Relaxed structures from a DFT study of one Ti atom on free-standing monolayer 1H-MoS2 with two S vacancies, one in each face and as close as they can be

They can include metastable forms and reference structures, such as a clean host or a free molecule. Learned potentials proposed many of the starting structures, and made any amorphous part.

A slab (Mo27S52Ti, net moment 2 μB), relaxed in r2SCAN+rVV10:
80
Lattice="14.2758 8.2421 0 -14.2758 8.2421 0 0 0 17" pbc="T T F"
S -1.545 2.753 6.811
S 1.543 2.751 6.814
S -11.141 8.237 6.813
S 11.138 8.237 6.811
S -1.592 13.805 6.812
S 1.591 13.805 6.813
S -4.75 2.765 6.864
S 4.747 2.765 6.864
S -9.515 5.515 6.866
S -6.34 5.516 6.876
S -3.167 5.506 6.871
S -0.001 5.521 6.866
S 3.165 5.505 6.872
S 6.337 5.516 6.876
S 9.512 5.516 6.865
S -7.945 8.266 6.871
S -4.76 8.265 6.882
S -1.589 8.271 6.876
S 1.587 8.271 6.876
S 4.757 8.265 6.883
S 7.943 8.266 6.871
S -6.35 11.008 6.875
S -3.166 11.024 6.871
S -0.001 11.024 6.864
S 3.164 11.024 6.872
S 6.347 11.008 6.876
Mo -1.511 0.894 8.324
Mo 1.508 0.892 8.327
Mo -0.001 14.766 8.326
Mo -6.337 3.681 8.428
Mo -3.152 3.655 8.409
Mo -0.001 3.655 8.391
Mo 3.149 3.654 8.41
Mo 6.335 3.681 8.428
Mo -11.13 6.449 8.392
Mo -7.937 6.434 8.425
Mo -4.752 6.425 8.433
Mo -1.585 6.428 8.425
Mo 1.583 6.428 8.426
Mo 4.749 6.425 8.433
Mo 7.935 6.434 8.425
Mo 11.129 6.449 8.39
Mo -9.556 9.177 8.41
Mo -6.357 9.178 8.433
Mo -3.17 9.192 8.433
Mo -0.001 9.191 8.428
Mo 3.168 9.192 8.434
Mo 6.354 9.178 8.433
Mo 9.554 9.177 8.409
Mo -4.756 11.932 8.425
Mo 4.754 11.932 8.426
Mo -1.572 11.963 8.409
Mo 1.57 11.963 8.41
S -1.526 2.652 9.951
S 1.523 2.651 9.953
S -4.736 2.756 9.967
S 4.734 2.756 9.968
S -9.542 5.532 9.964
S -6.346 5.515 9.984
S -3.159 5.487 9.977
S -0.001 5.489 9.964
S 3.156 5.487 9.978
S 6.344 5.515 9.984
S 9.541 5.532 9.963
S -11.236 8.271 9.952
S -7.966 8.267 9.977
S -4.76 8.265 9.985
S -1.585 8.266 9.984
S 1.582 8.266 9.985
S 4.757 8.265 9.986
S 7.964 8.267 9.977
S 11.236 8.27 9.951
S -6.348 11.014 9.984
S -3.155 11.041 9.977
S -0.001 11.04 9.968
S 3.152 11.041 9.978
S 6.346 11.014 9.984
S -1.516 13.873 9.951
S 1.514 13.873 9.952
Ti -0.006 0.023 10.189

A slab (Mo27S52Ti, net moment 2 μB), relaxed in r2SCAN+rVV10:
80
Lattice="14.2758 8.2421 0 -14.2758 8.2421 0 0 0 17" pbc="T T F"
S -1.531 13.916 6.835
S 1.498 2.676 6.895
S 4.721 2.746 6.891
S -4.754 2.763 6.947
S -9.528 5.502 6.903
S -6.351 5.503 6.904
S -3.173 5.482 6.922
S -0.014 5.48 6.929
S 3.144 5.477 6.903
S 6.336 5.511 6.899
S 9.531 5.533 6.913
Mo 13.6 8.115 6.868
S -11.217 8.241 6.871
S 4.746 8.247 6.909
S -7.971 8.255 6.885
S -4.768 8.262 6.887
S -1.59 8.255 6.896
S 1.577 8.253 6.905
S 7.945 8.272 6.929
S 11.155 8.279 6.95
S -6.356 11.011 6.883
S -3.151 11.039 6.887
S 0.01 11.02 6.91
S 3.158 11.009 6.916
S 6.34 10.999 6.917
S 1.553 13.771 6.93
S -1.557 2.638 6.997
Mo 3.131 3.626 8.449
Mo 6.324 3.668 8.441
Mo -7.944 6.43 8.448
Mo -12.84 9.051 8.403
Mo -9.577 9.161 8.439
Mo -6.369 9.177 8.434
Mo -3.176 9.192 8.437
Mo -4.757 11.929 8.439
Mo -1.56 11.97 8.444
Mo -6.355 3.68 8.477
Mo -3.185 3.675 8.513
Mo 0.005 3.656 8.509
Mo -11.125 6.424 8.455
Mo -4.766 6.435 8.453
Mo -1.596 6.428 8.466
Mo 1.574 6.419 8.461
Mo 4.738 6.405 8.456
Mo 7.928 6.425 8.463
Mo 11.123 6.436 8.489
Mo -0.011 9.18 8.456
Mo 3.161 9.17 8.464
Mo 6.331 9.164 8.47
Mo 9.516 9.187 8.519
Mo 1.579 11.923 8.488
Mo 4.751 11.918 8.467
Mo 0.071 14.698 8.522
Ti -1.648 0.996 8.758
S 1.534 2.634 9.998
S 4.729 2.74 9.995
S -9.521 5.52 10.008
S -6.357 5.53 10.013
S -3.192 5.539 10.028
S -0.001 5.526 10.027
S 3.149 5.468 10.007
S 6.329 5.492 10.006
S 9.513 5.493 10.009
S -11.223 8.239 9.992
S 4.739 8.236 10.017
S -7.971 8.267 9.992
S -4.773 8.281 9.993
S -1.605 8.273 10.008
S 1.572 8.256 10.015
S 7.905 8.25 10.037
S -6.355 11.003 9.99
S -3.154 11.031 9.988
S -0.023 11.016 10.017
S 3.171 10.998 10.03
S 6.329 11 10.027
S -1.55 13.808 10.04
S -4.778 2.78 10.058
S 11.037 8.197 10.144
S 1.637 13.781 10.09
S -1.574 2.869 10.165

A slab (Mo27S52Ti, net moment 2 μB), relaxed in r2SCAN+rVV10:
80
Lattice="14.2758 8.2421 0 -14.2758 8.2421 0 0 0 17" pbc="T T F"
S -1.689 3.115 6.824
S 1.453 2.653 6.918
S 4.704 2.716 6.905
S 3.136 5.459 6.907
S 6.312 5.464 6.915
S -0.022 5.574 6.939
S -3.223 5.794 6.859
S -11.177 8.186 6.889
S -7.96 8.234 6.927
S 4.754 8.219 6.921
S 7.894 8.154 6.867
S -4.803 8.347 6.944
S 1.592 8.261 6.924
S -1.585 8.353 6.941
S -6.375 11.014 6.93
S 3.205 10.977 6.926
S 6.395 10.976 6.936
S 1.596 13.72 6.904
S 4.758 13.721 6.939
S -4.64 2.685 7.024
S -6.335 5.5 6.95
S -3.169 11.025 6.952
S 0.029 10.997 6.95
S -4.736 13.736 6.963
S -1.531 13.698 6.977
S 11.478 8.168 7.059
Mo 3.099 3.604 8.445
Mo -12.781 9.016 8.414
Ti -2.653 1.821 8.497
Mo -6.3 3.649 8.49
Mo 6.286 3.647 8.472
Mo -0.051 3.721 8.467
Mo -3.179 4.141 8.498
Mo -7.94 6.408 8.489
Mo 1.586 6.43 8.472
Mo 4.728 6.375 8.468
Mo 7.89 6.372 8.492
Mo -4.795 6.542 8.508
Mo -1.608 6.555 8.499
Mo 9.401 8.923 8.5
Mo -9.573 9.138 8.458
Mo 3.187 9.148 8.481
Mo 6.356 9.115 8.475
Mo -6.403 9.201 8.493
Mo -3.192 9.225 8.512
Mo 0.026 9.192 8.503
Mo -4.781 11.91 8.505
Mo -1.558 11.875 8.53
Mo 1.629 11.881 8.501
Mo 4.786 11.881 8.487
Mo 0.076 14.556 8.54
Mo 3.142 14.633 8.487
Mo -3.127 14.562 8.557
Mo 13.331 8.376 8.94
S 1.472 2.617 9.976
S -4.636 2.692 9.965
S 4.681 2.714 10.011
S 3.136 5.436 10.013
S -6.348 5.493 10.043
S 6.288 5.457 10.036
S 0.002 5.556 10.016
S -11.224 8.235 10.027
S -7.992 8.247 10.037
S 1.61 8.241 10.046
S 4.755 8.208 10.026
S -6.406 11.014 10.049
S 6.393 10.965 10.032
S 4.757 13.724 10.035
S 7.858 8.166 10.102
S -4.819 8.348 10.067
S -1.574 8.344 10.071
S -3.189 11.018 10.082
S 0.05 10.985 10.072
S 3.218 10.963 10.051
S -4.789 13.707 10.066
S -1.527 13.7 10.126
S 1.624 13.711 10.107
S -1.582 3.014 10.176
S -3.203 5.782 10.154
S 11.133 8.148 10.155
